Relaxed surfaces of Ti2Si (I4/mcm)

Miller indices refer to the conventional cell with roughly a = 6.2 Å, c = 5.0 Å. A slab's termination, or an adsorbate's site, needn't be the most stable one. Unless it was free, the lattice is the bulk crystal's, which may come from another functional.

A (101) slab (8 Si and 16 Ti atoms), relaxed in r2SCAN:
24
Lattice="4.9862 0 0 1.2133 4.8364 0 0 0 28.8708" pbc="T T F"
Ti 4.275 4.426 7.502
Si 0.599 0.447 7.599
Ti 1.915 2.67 8.214
Ti 4.301 2.13 9.254
Si 5.642 4.375 9.643
Ti 1.937 0.264 9.947
Ti 1.89 2.658 11.193
Si 4.389 3.412 11.555
Ti 4.494 0.806 11.94
Ti 1.841 0.234 13.106
Si 3.169 2.471 13.478
Ti 5.664 3.221 13.841
Ti 4.441 0.773 15.03
Si 1.95 1.523 15.393
Ti 3.278 3.76 15.765
Ti 5.612 3.187 16.931
Si 0.73 0.582 17.315
Ti 3.23 1.336 17.678
Ti 3.182 3.73 18.924
Si 5.677 4.455 19.228
Ti 0.818 1.863 19.616
Ti 3.204 1.324 20.657
Si 4.52 3.547 21.272
Ti 2.058 4.404 21.369

A (211) slab (10 Si and 20 Ti atoms), relaxed in r2SCAN:
30
Lattice="4.9862 0 0 1.3464 7.7467 0 0 0 25.4814" pbc="T T F"
Si 2.069 6.775 7.311
Ti 4.453 3.431 7.72
Ti 1.903 1.394 7.911
Ti 4.461 6.413 8.096
Si 4.413 0.867 8.432
Ti 1.884 4.445 8.383
Si 3.176 2.649 9.77
Ti 2.068 6.891 9.985
Ti 4.46 4.89 10.261
Ti 0.676 2.205 10.392
Ti 3.073 0.21 10.674
Si 1.966 4.432 10.971
Si 5.725 6.204 12.155
Ti 3.286 2.679 12.387
Ti 0.678 0.694 12.63
Ti 3.228 5.742 12.851
Ti 5.606 3.757 13.094
Si 3.167 0.231 13.327
Si 1.94 2.003 14.51
Ti 5.819 6.225 14.808
Ti 3.23 4.23 15.09
Ti 4.432 1.545 15.22
Ti 3.185 7.291 15.496
Si 0.73 3.787 15.711
Si 4.479 5.569 17.049
Ti 2.022 1.99 17.098
Ti 4.432 0.022 17.386
Ti 2.003 5.041 17.571
Ti 4.44 3.005 17.761
Si 3.183 7.407 18.171

A (112) slab (10 Si and 20 Ti atoms), relaxed in r2SCAN:
30
Lattice="4.9862 0 0 0 8.6748 0 0 0 24.5735" pbc="T T F"
Ti 1.903 2.169 7.606
Si 0.576 0.01 7.849
Si 0.576 4.328 7.849
Ti 3.064 5.056 8.132
Ti 3.064 7.956 8.132
Ti 4.322 2.169 8.779
Ti 0.687 6.506 9.313
Ti 1.916 0.822 10.116
Ti 1.916 3.515 10.116
Si 4.422 4.356 10.16
Si 4.422 8.656 10.16
Ti 3.025 6.506 10.741
Ti 4.492 2.169 11.623
Si 3.166 4.355 12.287
Ti 0.673 5.19 12.287
Ti 0.673 7.822 12.287
Si 3.166 8.657 12.287
Ti 1.84 2.169 12.951
Ti 3.308 6.506 13.832
Si 1.91 4.356 14.413
Si 1.91 8.656 14.413
Ti 4.417 0.822 14.457
Ti 4.417 3.515 14.457
Ti 0.66 6.506 15.261
Ti 2.011 2.169 15.795
Ti 3.269 5.056 16.442
Ti 3.269 7.956 16.442
Si 0.771 0.01 16.725
Si 0.771 4.328 16.725
Ti 4.429 2.169 16.967

A (110) slab (8 Si and 16 Ti atoms), relaxed in r2SCAN with the first 12 atoms held:
24
Lattice="4.9193 0 0 2.4596 4.3374 0 0 0 30.7163" pbc="T T F"
Ti 2.46 0.835 11.687
Ti 2.46 3.502 11.687
Ti 4.919 2.169 13.021
Si 1.23 0 13.856
Si 3.689 0 13.856
Ti 2.46 2.169 14.692
Ti 4.919 0.835 16.025
Ti 4.919 3.502 16.025
Ti 2.46 2.169 17.358
Si 1.23 0 18.193
Si 3.689 0 18.193
Ti 4.919 2.169 19.029
Ti 4.919 0.859 7.465
Ti 4.919 3.479 7.465
Ti 2.46 2.169 8.566
Si 1.23 0 9.531
Si 3.689 0 9.531
Ti 4.919 2.169 10.293
Ti 2.46 0.824 20.379
Ti 2.46 3.513 20.379
Ti 4.919 2.169 21.688
Si 1.23 0 22.562
Si 3.689 0 22.562
Ti 2.46 2.169 23.155

A (001) slab (10 Si and 20 Ti atoms), relaxed in r2SCAN:
30
Lattice="6.134 0 0 0 6.134 0 0 0 26.9981" pbc="T T F"
Si 0 0 7.412
Ti 2.087 0.967 8.675
Ti 5.167 2.087 8.675
Ti 0.967 4.047 8.675
Ti 4.047 5.167 8.675
Si 3.067 3.067 9.739
Si 0 0 9.807
Ti 4.018 0.954 11.001
Ti 0.954 2.116 11.001
Ti 5.18 4.018 11.001
Ti 2.116 5.18 11.001
Si 0 0 12.277
Si 3.067 3.067 12.258
Ti 2.132 0.944 13.499
Ti 5.19 2.132 13.499
Ti 0.944 4.002 13.499
Ti 4.002 5.19 13.499
Si 0 0 14.721
Si 3.067 3.067 14.74
Ti 4.018 0.954 15.997
Ti 0.954 2.116 15.997
Ti 5.18 4.018 15.997
Ti 2.116 5.18 15.997
Si 0 0 17.191
Si 3.067 3.067 17.259
Ti 2.087 0.967 18.323
Ti 5.167 2.087 18.323
Ti 0.967 4.047 18.323
Ti 4.047 5.167 18.323
Si 0 0 19.586

A (312) slab (14 Si and 28 Ti atoms), relaxed in r2SCAN:
42
Lattice="4.9862 0 0 0.1331 12.1858 0 0 0 25.0121" pbc="T T F"
Ti 3.086 3.055 7.495
Ti 0.735 4.941 7.642
Si 0.602 2.306 7.848
Si 3.283 8.334 7.883
Ti 3.137 5.822 8.476
Ti 0.695 7.836 8.571
Ti 4.458 10.543 8.911
Ti 1.906 0.414 9.126
Si 1.99 9.931 9.327
Si 4.439 3.809 9.506
Ti 4.28 1.247 9.931
Ti 1.942 3.248 10.007
Ti 0.706 5.928 10.403
Ti 3.293 7.947 10.528
Si 3.204 5.344 11.014
Si 0.739 11.413 10.994
Ti 0.659 8.847 11.39
Ti 3.226 10.845 11.529
Ti 1.88 1.332 11.908
Ti 4.496 3.333 12.062
Si 4.369 0.738 12.501
Si 1.963 6.858 12.511
Ti 1.837 4.263 12.95
Ti 4.453 6.264 13.104
Ti 3.24 8.937 13.483
Ti 0.821 10.934 13.622
Si 3.129 2.252 13.998
Si 0.741 8.368 14.018
Ti 3.173 11.834 14.484
Ti 0.64 1.667 14.61
Ti 4.39 4.347 15.005
Ti 2.052 6.348 15.081
Si 1.894 3.786 15.506
Si 4.476 9.85 15.686
Ti 4.427 7.181 15.886
Ti 2.007 9.239 16.101
Ti 0.784 11.945 16.441
Ti 3.196 1.774 16.536
Si 3.183 11.447 17.13
Si 0.744 5.289 17.164
Ti 0.611 2.655 17.37
Ti 3.246 4.54 17.517

A (332) slab (18 Si and 36 Ti atoms), relaxed in r2SCAN:
54
Lattice="8.5593 0 0 0 8.6748 0 0 0 24.8654" pbc="T T F"
Si 7.537 4.377 7.382
Ti 5.983 6.506 7.443
Si 7.537 8.635 7.382
Ti 3.039 5.225 7.602
Ti 3.039 7.787 7.602
Ti 0.311 6.506 7.699
Si 5.327 0.047 8.568
Ti 3.728 2.169 8.649
Si 5.327 4.29 8.568
Ti 1.02 0.746 8.735
Ti 6.833 2.169 8.727
Ti 1.02 3.591 8.735
Ti 7.455 5.166 9.932
Ti 1.731 6.506 9.891
Ti 7.455 7.846 9.932
Si 3.2 0.008 9.967
Si 3.2 4.33 9.967
Ti 4.656 6.506 9.962
Ti 5.357 0.844 11.134
Ti 8.129 2.169 11.078
Ti 5.357 3.494 11.134
Si 1.064 0.003 11.227
Si 1.064 4.334 11.227
Ti 2.559 2.169 11.266
Ti 6.03 6.506 12.302
Si 7.499 0.006 12.433
Si 7.499 4.332 12.433
Ti 3.219 5.183 12.433
Ti 3.219 7.829 12.433
Ti 0.408 6.506 12.563
Si 5.374 0.003 13.638
Ti 3.88 2.169 13.599
Si 5.374 4.334 13.638
Ti 1.081 0.844 13.731
Ti 1.081 3.494 13.731
Ti 6.869 2.169 13.787
Si 3.239 0.008 14.899
Si 3.239 4.33 14.899
Ti 7.543 5.166 14.934
Ti 1.783 6.506 14.903
Ti 7.543 7.846 14.934
Ti 4.708 6.506 14.974
Ti 5.419 0.746 16.13
Ti 8.165 2.169 16.139
Ti 5.419 3.591 16.13
Ti 2.71 2.169 16.217
Si 1.112 0.047 16.297
Si 1.112 4.29 16.297
Ti 6.128 6.506 17.167
Ti 3.399 5.225 17.263
Ti 3.399 7.787 17.263
Ti 0.456 6.506 17.423
Si 7.461 4.377 17.483
Si 7.461 8.635 17.483

A (111) slab (28 Si and 56 Ti atoms), relaxed in r2SCAN:
84
Lattice="8.6748 0 0 0 13.1167 0 0 0 26.0868" pbc="T T F"
Ti 0.863 4.44 7.553
Ti 3.475 4.44 7.553
Si 0.025 1.969 8.034
Si 4.313 1.969 8.034
Ti 2.169 7.017 8.106
Si 0.034 8.381 8.071
Si 4.303 8.381 8.071
Ti 6.506 0.676 8.206
Ti 6.506 3.434 8.41
Ti 2.169 9.886 8.396
Ti 5.096 6.124 9.02
Ti 7.916 6.124 9.02
Ti 0.805 12.772 9.082
Ti 3.533 12.772 9.082
Ti 2.169 2.337 9.495
Ti 6.506 8.819 9.53
Si 4.385 10.332 9.632
Si 8.627 10.332 9.632
Si 4.353 3.746 9.817
Si 8.659 3.746 9.817
Ti 2.169 5.213 10.01
Ti 6.506 11.857 10.113
Ti 5.157 1.387 10.585
Ti 7.855 1.387 10.585
Ti 0.835 7.999 10.593
Ti 3.502 7.999 10.593
Ti 2.169 10.716 11.12
Ti 6.506 4.179 11.233
Si 0.005 5.625 11.44
Si 4.333 5.625 11.44
Si 0.025 12.167 11.462
Si 4.313 12.167 11.462
Ti 2.169 0.553 11.561
Ti 6.506 7.106 11.588
Ti 0.847 3.281 12.237
Ti 3.491 3.281 12.237
Ti 5.179 9.821 12.16
Ti 7.833 9.821 12.16
Ti 2.169 6.002 12.861
Ti 6.506 12.546 12.87
Si 0.004 0.912 13.046
Si 4.333 0.912 13.046
Si 4.342 7.491 13.04
Si 8.67 7.491 13.04
Ti 6.506 2.401 13.226
Ti 2.169 8.974 13.217
Ti 5.184 5.123 13.85
Ti 7.828 5.123 13.85
Ti 0.841 11.699 13.927
Ti 3.496 11.699 13.927
Ti 2.169 1.297 14.499
Ti 6.506 7.85 14.526
Si 4.342 2.778 14.647
Si 8.67 2.778 14.647
Si 4.362 9.353 14.625
Si 8.65 9.353 14.625
Ti 2.169 4.224 14.854
Ti 6.506 10.804 14.967
Ti 5.172 0.404 15.493
Ti 7.84 0.404 15.493
Ti 0.82 7.016 15.501
Ti 3.518 7.016 15.501
Ti 2.169 9.663 15.974
Ti 6.506 3.19 16.077
Si 0.016 4.658 16.27
Si 4.322 4.658 16.27
Si 0.047 11.188 16.455
Si 4.29 11.188 16.455
Ti 6.506 6.067 16.592
Ti 2.169 12.701 16.556
Ti 5.142 8.748 17.005
Ti 7.87 8.748 17.005
Ti 0.759 2.279 17.067
Ti 3.579 2.279 17.067
Ti 2.169 4.969 17.677
Ti 6.506 11.634 17.691
Ti 2.169 7.727 17.881
Si 4.372 0.022 18.016
Si 8.64 0.022 18.016
Ti 6.506 1.386 17.981
Si 4.362 6.434 18.053
Si 8.65 6.434 18.053
Ti 5.2 3.963 18.534
Ti 7.812 3.963 18.534

A (321) slab (14 Si and 28 Ti atoms), relaxed in r2SCAN with the first 15 atoms held:
42
Lattice="4.9862 0 0 -1.0802 11.5436 0 0 0 25.7999" pbc="T T F"
Ti 4.259 0.433 11.06
Si 1.953 6.587 11.215
Ti 3.233 8.883 11.244
Ti -0.54 6.273 11.989
Si 0.74 8.569 12.019
Ti 4.5 3.18 12.173
Ti 1.833 4.398 12.668
Si -0.474 10.552 12.823
Ti 1.886 1.305 12.852
Si 4.38 0.991 13.626
Ti 2.02 10.238 13.597
Ti 2.073 7.145 13.781
Ti -0.594 8.364 14.276
Si 3.166 2.974 14.43
Ti 4.446 5.271 14.46
Ti 0.658 2.882 7.536
Ti 3.104 1.061 8.048
Ti 3.021 3.936 7.969
Si 0.86 10.131 7.969
Si 0.623 0.585 8.718
Ti 3.25 9.908 8.809
Ti 3.279 6.861 9.049
Ti 0.689 8.064 9.483
Ti 0.672 4.947 9.558
Si 4.38 2.617 9.671
Ti 1.878 2.327 10.33
Si 3.168 4.621 10.425
Ti 0.85 10.774 10.568
Ti 0.665 2.692 15.166
Si 1.95 4.975 15.186
Ti -0.416 11.108 15.432
Ti 2.995 0.787 15.871
Si 0.755 6.948 16.084
Ti 1.985 9.271 16.12
Ti 3.257 6.533 16.759
Ti 3.234 3.554 16.923
Si -0.518 8.909 16.906
Ti 0.677 4.64 17.359
Ti 0.603 1.663 17.602
Si 3.207 10.979 17.71
Ti 0.732 10.79 18.241
Si 3.011 1.529 18.446

A (201) slab (16 Si and 32 Ti atoms), relaxed in r2SCAN:
48
Lattice="6.134 0 0 0 11.5941 0 0 0 24.1077" pbc="T T F"
Ti 2.089 3.676 7.504
Si 0 5.316 7.451
Ti 0.978 9.473 7.504
Si 3.067 11.113 7.451
Ti 0.98 0.896 7.777
Ti 2.087 6.693 7.777
Ti 3.965 1.552 8.722
Si 6.061 3.149 8.683
Ti 5.236 7.349 8.722
Si 3.14 8.946 8.683
Ti 3.969 4.694 9.005
Ti 5.232 10.491 9.005
Ti 0.956 5.282 9.938
Ti 2.111 11.079 9.938
Si 6.129 1.061 10.119
Si 3.072 6.858 10.119
Ti 2.086 2.61 10.232
Ti 0.981 8.407 10.232
Ti 5.185 3.2 11.239
Ti 4.016 8.997 11.239
Si 3.067 4.763 11.428
Si 0 10.56 11.428
Ti 4.002 0.504 11.526
Ti 5.199 6.301 11.526
Ti 0.935 1.119 12.582
Ti 2.132 6.916 12.582
Si 3.067 2.657 12.68
Si 0 8.454 12.68
Ti 0.949 4.22 12.869
Ti 2.118 10.017 12.869
Ti 4.048 4.809 13.876
Ti 5.153 10.606 13.876
Si 3.062 0.562 13.989
Si 0.005 6.359 13.989
Ti 5.178 2.138 14.17
Ti 4.023 7.935 14.17
Ti 2.165 2.726 15.102
Ti 0.902 8.523 15.102
Ti 0.898 0.071 15.386
Si 0.073 4.271 15.424
Ti 2.169 5.868 15.386
Si 2.994 10.068 15.424
Ti 4.047 0.726 16.331
Ti 5.154 6.523 16.331
Ti 4.045 3.743 16.603
Ti 5.156 9.541 16.603
Si 0 2.103 16.656
Si 3.067 7.9 16.656
